Relaxed point defects in Zn6VP3O16 (P1)

Each is one defect in a periodic cell, named by the atoms that it adds and removes. Nearby atoms may have rearranged, and its site needn't be the most stable one. Unless it was free, the lattice is the bulk crystal's, which may come from another functional.

In in place of one V atom (InO48P9V2Zn18, charge +3, atomic moments summing to 0.9 μB), loosely relaxed in r2SCAN:
78
Lattice="-5.3471 -8.2924 0.0195 2.5834 -6.0055 7.6155 -8.0379 2.3235 7.6209" pbc="T T T"
O -4.635 -8.905 1.695
O -1.506 -1.478 2.389
O -5.879 -5.566 2.507
P -5.451 -9.47 2.917
O -1.857 -4.181 3.063
O -3.042 -6.951 3.206
O -4.719 -2.693 3.184
O -8.321 -6.901 3.253
O 0.599 -2.525 3.28
Zn -4.837 -6.697 3.863
O -5.384 -8.529 4.092
O -7.826 -4.356 4.163
O -5.202 -0.482 4.213
O -2.444 -4.475 4.252
In -1.584 -6.739 4.532
Zn -9.675 -7.15 4.739
Zn -3.519 -11.193 4.814
Zn -3.669 -2.925 4.848
O 0.111 -5.854 5.439
O -4.761 -5.636 5.436
O -2.566 -1.497 5.389
O -2.369 -9.858 5.546
O -4.879 -11.752 6.238
O -8.431 -7.484 6.263
O -4.766 -3.385 6.394
O -2.214 -7.552 6.462
P -7.784 -8.855 6.585
P -10.734 -4.77 6.614
P -5.294 -4.841 6.605
P -0.123 -4.838 6.613
P -7.694 -0.506 6.703
P -2.335 -9.064 6.815
O -6.778 -4.787 6.847
O -1.601 -4.723 6.903
O -6.356 -8.618 7.045
O -6.226 -0.496 6.988
Zn -5.256 -10.129 7.309
Zn -10.146 -1.906 7.432
Zn -8.078 -6.001 7.49
Zn -5.009 -1.85 7.578
Zn -2.786 -14.089 7.696
Zn -2.787 -6.031 7.685
O -1.174 -9.451 7.803
O -8.556 -9.44 7.833
O -3.533 -9.309 7.76
O -9.914 -5.365 7.814
O -4.593 -5.415 7.899
O 0.643 -5.352 7.866
O -8.443 -1.192 7.915
O -5.841 -10.655 9.125
O -5.835 -2.481 9.226
O -7.365 -6.428 9.315
Zn -2.5 -9.982 9.395
O -2.028 -6.643 9.373
Zn -7.601 -9.835 9.501
Zn -5.426 -6.156 9.521
Zn -10.817 -5.952 9.484
Zn -0.162 -6.11 9.607
Zn -7.493 -1.625 9.578
O -4.244 -7.533 10.136
O -9.591 -7.324 10.096
O -3.257 -3.023 10.159
O -8.945 -2.809 10.376
V -5.026 -11.375 10.478
P -8.175 -7.035 10.504
P -2.814 -7.291 10.574
V -4.883 -3.099 10.587
O -7.454 -8.356 10.882
O -5.41 -4.753 10.898
O -8.119 -5.996 11.684
O -5.313 -2.165 11.91
Zn -6.236 -8.881 12.375
Zn -6.523 -5.005 12.422
O -8.071 -11.662 13.02
O -5.632 -7.193 13.05
O -7.459 -9.403 13.885
O -5.656 -5.065 14.162
O -9.546 -10.468 14.756

Co in place of one P atom (CoO48P8V3Zn18, charge -2, atomic moments summing to 3.8 μB), loosely relaxed in r2SCAN:
78
Lattice="-5.3471 -8.2924 0.0195 2.5834 -6.0055 7.6155 -8.0379 2.3235 7.6209" pbc="T T T"
Zn -5.352 -8.29 0.166
O -3.155 -4.788 1.601
O -4.662 -8.825 1.836
O -5.95 -5.536 2.492
O -1.936 -1.489 2.825
V -2.266 -5.474 2.968
O -4.733 -2.578 3.081
O -8.337 -6.85 3.223
Co -5.497 -9.653 3.271
O 0.672 -2.989 3.32
O -3.017 -6.984 3.407
O -7.858 -4.289 4.145
Zn -2.978 -2.527 4.09
O -5.186 -0.375 4.124
O -2.4 -4.351 4.206
Zn -9.596 -7.1 4.709
Zn -3.475 -11.136 4.819
Zn -4.282 -7.343 4.905
O -4.955 -9.106 4.997
O -5.206 -5.764 5.442
O -2.223 -9.82 5.493
O 0.254 -5.664 5.464
O -2.583 -1.474 5.627
O -2.763 -7.452 6.29
O -4.843 -3.446 6.287
O -4.694 -11.682 6.401
O -8.481 -7.433 6.376
P -5.423 -4.822 6.603
P -2.216 -8.86 6.655
P -10.772 -4.755 6.675
P 0.001 -4.767 6.655
P -7.678 -0.611 6.702
P -7.846 -8.795 6.776
Zn -5.068 -9.839 7.021
O -6.878 -4.689 7.042
O -1.458 -4.592 7.026
O -6.215 -0.481 7.059
O -0.83 -8.672 7.26
O -6.454 -8.523 7.324
Zn -5.034 -1.95 7.45
Zn -2.751 -5.902 7.513
Zn -10.29 -1.817 7.636
Zn -8.158 -5.943 7.656
O -3.198 -9.412 7.76
O -4.623 -5.406 7.858
O 0.716 -5.383 7.923
O -10.008 -5.342 7.921
O -8.43 -1.274 7.915
O -8.678 -9.371 7.974
O -5.742 -10.601 9.03
O -5.72 -2.554 9.189
O -2.094 -6.508 9.279
Zn -2.375 -10.076 9.422
O -7.335 -6.489 9.375
Zn -7.524 -9.982 9.459
Zn -10.884 -6.064 9.633
Zn -0.169 -6.054 9.554
Zn -5.449 -5.997 9.562
Zn -7.533 -1.946 9.601
O -8.716 -3.407 10.046
O -4.275 -7.416 10.102
O -9.544 -7.316 10.15
O -3.166 -3.205 10.115
V -5.007 -11.312 10.443
P -2.828 -7.194 10.485
P -8.113 -7.127 10.588
V -4.795 -3.095 10.585
O -7.475 -8.534 10.829
O -5.478 -4.671 11.015
O -7.903 -6.292 11.823
O -10.368 -10.318 11.856
Zn -6.372 -8.923 12.458
Zn -6.808 -4.859 12.461
O -7.919 -11.604 13.07
O -5.392 -7.413 13.07
O -7.566 -9.349 14.006
O -5.698 -5.198 14.106
O -9.642 -10.612 14.669

Co in place of one P atom (CoO48P8V3Zn18, atomic moments summing to 3.8 μB), loosely relaxed in r2SCAN:
78
Lattice="-5.3471 -8.2924 0.0195 2.5834 -6.0055 7.6155 -8.0379 2.3235 7.6209" pbc="T T T"
O -4.603 -8.907 1.739
O -3.053 -4.659 1.657
Zn -4.886 -4.076 1.918
O -1.462 -1.506 2.503
O -5.908 -5.554 2.566
P -5.376 -9.551 2.952
V -2.201 -5.389 3.016
O 0.659 -2.635 3.185
O -2.92 -6.951 3.346
O -8.277 -6.946 3.318
O -4.757 -2.636 3.27
O -5.218 -8.697 4.184
O -5.267 -0.361 4.168
O -7.821 -4.38 4.279
O -2.423 -4.4 4.359
Zn -3.539 -11.22 4.829
Zn -9.59 -7.154 4.788
Zn -4.225 -7.203 4.823
Zn -3.566 -2.955 4.854
O 0.44 -5.612 5.3
O -2.563 -9.67 5.391
O -2.617 -1.386 5.383
O -5.14 -5.653 5.469
O -4.894 -11.406 6.211
O -8.371 -7.44 6.382
O -2.952 -7.44 6.401
O -4.79 -3.376 6.377
P -2.333 -8.855 6.636
P -7.721 -8.833 6.626
Co -0.148 -4.733 6.605
P -7.669 -0.616 6.633
P -10.758 -4.759 6.694
P -5.398 -4.786 6.673
O -6.276 -8.62 7.039
O -6.216 -0.456 7.025
O -0.886 -8.696 7.062
O -6.848 -4.62 7.081
O -1.683 -4.464 7.279
Zn -5.024 -9.995 7.508
Zn -4.975 -1.806 7.548
Zn 2.503 -6.006 7.63
Zn -8.107 -5.945 7.631
Zn -10.317 -1.772 7.586
Zn -2.782 -5.972 7.702
O -8.478 -9.482 7.849
O -3.133 -9.492 7.84
O -4.633 -5.368 7.925
O -9.949 -5.315 7.931
O -8.439 -1.249 7.854
O 0.666 -5.536 7.973
O -5.747 -10.646 9.198
O -5.742 -2.418 9.221
O -7.318 -6.589 9.341
O -1.989 -6.663 9.368
Zn -7.56 -10.054 9.493
Zn -7.549 -1.793 9.531
Zn -5.448 -6.073 9.603
Zn -10.78 -6.023 9.613
Zn -0.115 -6.126 9.651
O -4.233 -7.474 10.076
O -9.551 -7.415 10.072
O -3.239 -3.228 10.143
O -8.617 -3.235 10.194
P -8.127 -7.21 10.544
V -4.959 -11.395 10.586
P -2.817 -7.252 10.573
V -4.863 -3.086 10.593
O -7.482 -8.603 10.834
O -5.547 -4.667 10.948
O -7.974 -6.352 11.774
O -10.45 -10.327 11.893
Zn -6.842 -4.964 12.39
Zn -6.371 -8.97 12.467
O -5.366 -7.442 13.014
O -7.917 -11.626 13.1
O -7.6 -9.34 13.998
O -5.697 -5.21 14.011
O -9.619 -10.634 14.742

Co in place of one P atom (CoO48P8V3Zn18, charge +2, atomic moments summing to 1.8 μB), relaxed in r2SCAN:
78
Lattice="-5.3471 -8.2924 0.0195 2.5834 -6.0055 7.6155 -8.0379 2.3235 7.6209" pbc="T T T"
O -4.55 -8.9 1.742
O -2.979 -4.641 1.69
Zn -4.832 -4.103 1.916
Zn -2.687 -0.101 2.103
O -1.435 -1.468 2.411
O -5.911 -5.561 2.513
P -5.363 -9.523 2.934
V -2.186 -5.372 3.081
O -4.748 -2.623 3.22
O 0.622 -2.627 3.205
O -8.275 -6.93 3.341
O -2.907 -6.938 3.365
O -5.27 -0.354 4.137
O -5.244 -8.672 4.166
O -7.764 -4.336 4.246
O -2.482 -4.396 4.417
Zn -3.491 -11.181 4.741
Zn -9.602 -7.162 4.817
Zn -4.261 -7.171 4.803
Zn -3.641 -2.932 4.847
O 0.22 -5.71 5.336
O -2.616 -1.401 5.341
O -2.578 -9.683 5.373
O -10.469 -5.606 5.504
O -5.144 -5.623 5.473
O -4.758 -11.527 6.324
O -8.341 -7.466 6.378
O -2.986 -7.473 6.392
O -4.835 -3.332 6.38
P -7.71 -8.87 6.598
P -2.335 -8.871 6.621
Co -0.055 -4.754 6.632
P -7.689 -0.573 6.633
P -5.415 -4.752 6.672
P -10.715 -4.73 6.706
O -6.247 -8.688 6.982
O -0.887 -8.699 7.028
O -6.232 -0.404 6.999
O -1.637 -4.686 7.057
O -6.859 -4.618 7.101
Zn -4.992 -9.957 7.598
Zn -8.1 -5.97 7.623
Zn -10.314 -1.766 7.584
Zn -4.999 -1.756 7.56
Zn -2.867 -6.071 7.722
Zn -13.336 -5.951 7.667
O -8.461 -9.525 7.82
O -3.106 -9.535 7.828
O -9.92 -5.292 7.947
O -4.624 -5.316 7.928
O -8.439 -1.221 7.855
O 0.739 -5.405 7.984
O -5.801 -10.702 9.18
O -5.753 -2.389 9.237
O -7.337 -6.619 9.342
O -1.947 -6.624 9.345
Zn -7.607 -10.057 9.515
Zn -7.568 -1.786 9.518
Zn -5.477 -6.084 9.582
Zn -10.725 -6 9.628
O -4.201 -7.45 9.988
O -9.572 -7.462 10.072
O -3.292 -3.214 10.206
O -8.559 -3.194 10.363
P -8.148 -7.238 10.542
P -2.804 -7.237 10.537
V -4.95 -11.386 10.578
V -4.926 -3.113 10.608
O -7.485 -8.616 10.852
O -5.608 -4.698 10.938
O -8.035 -6.361 11.77
O -5.254 -2.148 11.955
Zn -6.839 -5.058 12.401
Zn -6.335 -8.959 12.466
O -5.427 -7.353 12.993
O -7.549 -9.32 14.003
O -5.735 -5.151 14.04
O -9.581 -10.571 14.745

Co in place of one P atom (CoO48P8V3Zn18, charge -4, atomic moments summing to 1.9 μB), loosely relaxed in r2SCAN:
78
Lattice="-5.3471 -8.2924 0.0195 2.5834 -6.0055 7.6155 -8.0379 2.3235 7.6209" pbc="T T T"
O -4.725 -8.927 1.613
O -3.042 -4.674 1.622
Zn -4.854 -4.093 1.999
Zn -2.755 -0.251 2.086
O -5.87 -5.593 2.644
O -1.486 -1.63 2.565
P -5.383 -9.587 2.881
V -2.176 -5.441 3.003
O 0.736 -2.628 3.093
O -4.877 -2.638 3.229
O -2.954 -7.017 3.273
O -8.254 -7.019 3.355
O -5.228 -8.679 4.08
O -5.32 -0.358 4.172
O -7.86 -4.43 4.303
O -2.549 -4.538 4.397
Zn -4.229 -7.173 4.748
Zn -9.624 -7.171 4.759
Zn -3.722 -11.55 4.912
O -2.623 -1.32 5.421
O -2.792 -9.834 5.452
O -5.272 -5.79 5.547
O -10.56 -5.69 5.541
O 1.288 -5.146 5.639
Zn -2.12 -3.173 5.574
O -5.465 -11.235 5.92
O -2.99 -7.516 6.382
O -4.742 -3.476 6.381
O -8.442 -7.428 6.476
P -2.444 -8.965 6.63
P -7.674 -0.631 6.612
P -7.737 -8.794 6.698
P -10.768 -4.767 6.714
P -5.401 -4.821 6.701
Co -0.138 -4.636 6.711
O -0.976 -8.849 6.983
O -6.225 -0.435 7.046
O -6.298 -8.574 7.113
O -6.852 -4.594 7.126
O -1.94 -4.226 7.341
Zn -5.055 -10.086 7.42
Zn 2.248 -5.888 7.375
Zn -4.994 -1.854 7.368
Zn -2.72 -5.964 7.627
Zn -10.316 -1.804 7.577
Zn -8.099 -5.912 7.699
O -8.444 -1.263 7.849
O -8.479 -9.555 7.863
O -3.211 -9.534 7.888
O -4.647 -5.435 7.946
O -9.942 -5.294 7.95
O 0.405 -5.816 7.977
Zn -2.184 -2.868 8.68
O -5.643 -2.397 9.135
O -5.692 -10.732 9.171
O -2.094 -6.643 9.374
O -7.318 -6.433 9.408
Zn -10.917 -6.065 9.538
Zn -7.475 -1.852 9.487
Zn -5.453 -5.932 9.695
O -4.348 -7.41 10.141
O -9.548 -7.25 10.112
O -3.111 -3.401 10.214
O -8.479 -3.206 10.379
V -4.949 -11.447 10.606
P -2.896 -7.276 10.585
P -8.144 -7.013 10.638
V -4.735 -2.978 10.551
O -7.514 -8.34 11.006
O -5.56 -4.485 10.982
O -10.168 -10.061 11.712
O -8.054 -5.996 11.772
Zn -6.373 -8.963 12.376
Zn -6.993 -4.494 12.357
O -5.256 -7.57 13.06
O -5.732 -5.283 13.923
O -7.574 -9.379 13.976
O -9.609 -10.621 14.8

Co in place of one P atom (CoO48P8V3Zn18, charge -3, atomic moments summing to 2.9 μB), loosely relaxed in r2SCAN:
78
Lattice="-5.3471 -8.2924 0.0195 2.5834 -6.0055 7.6155 -8.0379 2.3235 7.6209" pbc="T T T"
Zn -5.368 -8.271 0.184
O -3.166 -4.823 1.601
O -4.708 -8.767 1.837
O -5.955 -5.532 2.508
O -1.982 -1.606 2.702
V -2.259 -5.492 2.971
O -4.769 -2.577 3.106
O -8.337 -6.876 3.205
Co -5.558 -9.611 3.363
O -2.967 -7.015 3.415
O 0.627 -3.015 3.419
O -7.883 -4.306 4.146
Zn -2.936 -2.538 4.053
O -5.224 -0.359 4.123
O -2.443 -4.382 4.215
Zn -9.593 -7.104 4.692
Zn -3.475 -11.078 4.816
Zn -4.236 -7.386 4.897
O -4.852 -9.135 5.134
O -5.172 -5.794 5.438
O -2.148 -9.845 5.538
O 0.228 -5.655 5.468
O -2.587 -1.47 5.61
O -2.698 -7.45 6.294
O -4.859 -3.466 6.283
O -4.668 -11.689 6.447
O -8.501 -7.444 6.374
O -10.139 -3.342 6.402
P -5.416 -4.852 6.592
P -2.169 -8.86 6.679
P -10.772 -4.756 6.666
P -0.004 -4.756 6.664
P -7.681 -0.605 6.695
P -7.865 -8.807 6.774
Zn -5.047 -9.814 7.019
O -6.875 -4.736 7.023
O -1.47 -4.567 7.023
O -6.211 -0.481 7.029
O -0.786 -8.661 7.29
O -6.493 -8.532 7.364
Zn -5.065 -1.974 7.448
Zn -2.737 -5.903 7.509
Zn -8.18 -5.956 7.654
Zn -10.269 -1.819 7.672
O -3.161 -9.389 7.785
O -10.022 -5.35 7.914
O -4.616 -5.416 7.856
O 0.684 -5.402 7.924
O -8.407 -1.284 7.91
O -8.709 -9.393 7.961
O -5.741 -10.598 9.027
O -5.736 -2.547 9.192
O -2.127 -6.509 9.285
Zn -2.365 -10.077 9.445
Zn -7.523 -9.969 9.444
O -7.334 -6.469 9.373
Zn -10.943 -6.115 9.633
Zn -0.166 -6.116 9.551
Zn -5.448 -5.973 9.569
Zn -7.533 -1.872 9.656
O -8.706 -3.385 10.041
O -4.304 -7.415 10.111
O -9.537 -7.307 10.138
O -3.165 -3.19 10.101
V -5.018 -11.326 10.439
P -2.853 -7.195 10.492
P -8.111 -7.112 10.583
V -4.796 -3.075 10.583
O -7.469 -8.518 10.82
O -5.484 -4.653 11.024
O -10.343 -10.283 11.839
O -7.901 -6.28 11.818
Zn -6.379 -8.926 12.458
Zn -6.82 -4.833 12.465
O -7.896 -11.594 13.056
O -5.402 -7.411 13.064
O -5.703 -5.195 14.1
O -9.648 -10.616 14.624

Co in place of one P atom (CoO48P8V3Zn18, charge -1, atomic moments summing to 4.8 μB), loosely relaxed in r2SCAN:
78
Lattice="-5.3471 -8.2924 0.0195 2.5834 -6.0055 7.6155 -8.0379 2.3235 7.6209" pbc="T T T"
O -3.086 -4.767 1.529
O -4.606 -8.898 1.719
Zn -4.827 -4.024 1.987
O -1.452 -1.489 2.507
O -5.883 -5.532 2.559
P -5.369 -9.532 2.944
V -2.184 -5.433 2.886
O -4.725 -2.595 3.242
O 0.67 -2.617 3.176
O -2.887 -6.983 3.317
O -8.232 -6.958 3.365
O -2.397 -4.361 4.135
O -5.311 -0.329 4.148
O -5.191 -8.677 4.175
O -7.795 -4.369 4.257
Zn -3.537 -11.182 4.845
Zn -9.586 -7.193 4.787
Zn -4.179 -7.179 4.803
O 0.124 -5.696 5.263
O -2.495 -9.672 5.402
O -5.129 -5.663 5.486
O -2.535 -1.465 5.49
Zn -2.925 -3.339 5.624
O -4.834 -11.358 6.239
O -8.349 -7.469 6.384
O -2.962 -7.447 6.398
O -4.765 -3.407 6.441
P -2.308 -8.84 6.645
Co -0.201 -4.676 6.617
P -7.701 -0.547 6.612
P -7.694 -8.842 6.698
P -10.739 -4.77 6.669
P -5.418 -4.805 6.693
O -6.881 -4.611 7.039
O -1.962 -4.417 6.985
O -6.239 -0.409 6.996
O -0.858 -8.642 7.058
O -6.27 -8.606 7.164
Zn -10.325 -1.761 7.529
Zn -5.017 -1.779 7.507
Zn -4.967 -9.985 7.551
Zn -8.101 -5.952 7.629
Zn 2.442 -5.925 7.644
Zn -2.819 -5.959 7.704
O -8.461 -1.185 7.836
O -8.511 -9.467 7.899
O -3.082 -9.477 7.857
O -9.947 -5.339 7.913
O -4.709 -5.422 7.951
O 0.669 -5.361 8.059
O -5.766 -10.698 9.196
O -5.757 -2.392 9.199
O -7.338 -6.612 9.339
O -2.006 -6.595 9.359
Zn -7.573 -10.109 9.512
Zn -7.56 -1.753 9.51
Zn -10.78 -6.058 9.587
Zn -0.122 -6.128 9.646
Zn -5.462 -6.103 9.658
O -8.611 -3.264 10.006
O -9.563 -7.455 10.073
O -4.232 -7.479 10.069
O -3.286 -3.257 10.153
P -8.137 -7.243 10.542
V -4.933 -11.411 10.583
P -2.804 -7.26 10.569
V -4.916 -3.091 10.582
O -7.482 -8.633 10.828
O -5.629 -4.654 10.943
O -7.973 -6.391 11.77
O -10.511 -10.338 11.885
Zn -6.952 -4.901 12.394
Zn -6.33 -8.961 12.451
O -5.408 -7.383 13.001
O -7.879 -11.633 13.078
O -7.567 -9.355 13.977
O -5.721 -5.14 13.996
O -9.602 -10.646 14.699

Co in place of one P atom (CoO48P8V3Zn18, charge +1, atomic moments summing to 2.8 μB), relaxed in r2SCAN:
78
Lattice="-5.3471 -8.2924 0.0195 2.5834 -6.0055 7.6155 -8.0379 2.3235 7.6209" pbc="T T T"
Zn -5.365 -8.252 0.058
O -4.58 -8.888 1.742
O -3.014 -4.645 1.677
Zn -4.858 -4.101 1.916
O -1.45 -1.482 2.447
O -5.919 -5.566 2.53
P -5.373 -9.534 2.939
V -2.19 -5.381 3.051
O 0.642 -2.627 3.184
O -8.286 -6.932 3.34
O -4.776 -2.653 3.266
O -2.921 -6.941 3.359
O -5.235 -8.691 4.179
O -7.798 -4.337 4.233
O -5.267 -0.377 4.176
O -2.436 -4.404 4.398
Zn -3.474 -11.179 4.737
Zn -9.6 -7.165 4.815
Zn -4.258 -7.179 4.808
Zn -3.604 -2.967 4.856
O 0.362 -5.6 5.298
O -2.533 -9.671 5.364
O -2.616 -1.412 5.36
O -5.153 -5.635 5.479
O -4.72 -11.501 6.257
O -8.337 -7.462 6.377
O -2.991 -7.476 6.393
O -4.813 -3.356 6.39
P -7.709 -8.867 6.608
P -2.323 -8.868 6.619
Co -0.079 -4.728 6.633
P -7.696 -0.568 6.637
P -5.421 -4.766 6.68
P -10.732 -4.741 6.697
O -6.251 -8.688 7.002
O -0.882 -8.679 7.048
O -6.237 -0.408 7.003
O -6.871 -4.607 7.085
O -1.641 -4.732 7.179
Zn -4.986 -10.002 7.533
Zn -4.999 -1.762 7.542
Zn -8.104 -5.96 7.623
Zn -10.319 -1.765 7.587
O -8.472 -9.507 7.831
O -3.104 -9.535 7.821
Zn -2.885 -6.095 7.752
O -9.935 -5.306 7.937
O -4.658 -5.35 7.94
O -8.446 -1.219 7.857
O 0.703 -5.412 8.017
O -5.785 -10.694 9.159
O -5.747 -2.394 9.22
O -7.336 -6.611 9.338
O -1.973 -6.668 9.379
Zn -7.583 -10.041 9.509
Zn -7.562 -1.794 9.518
Zn -5.479 -6.079 9.614
Zn -10.753 -6.001 9.62
Zn -0.123 -6.115 9.703
O -4.226 -7.461 10.046
O -9.572 -7.436 10.078
O -3.256 -3.238 10.138
O -8.588 -3.218 10.277
P -8.147 -7.217 10.546
V -4.965 -11.39 10.568
P -2.819 -7.262 10.579
V -4.878 -3.094 10.581
O -7.493 -8.601 10.853
O -5.583 -4.666 10.947
O -8.011 -6.332 11.763
O -10.468 -10.364 11.908
Zn -6.842 -4.995 12.398
Zn -6.349 -8.952 12.472
O -5.427 -7.357 13.001
O -7.896 -11.615 13.107
O -7.566 -9.327 14.004
O -5.737 -5.15 14.042
O -9.596 -10.59 14.739
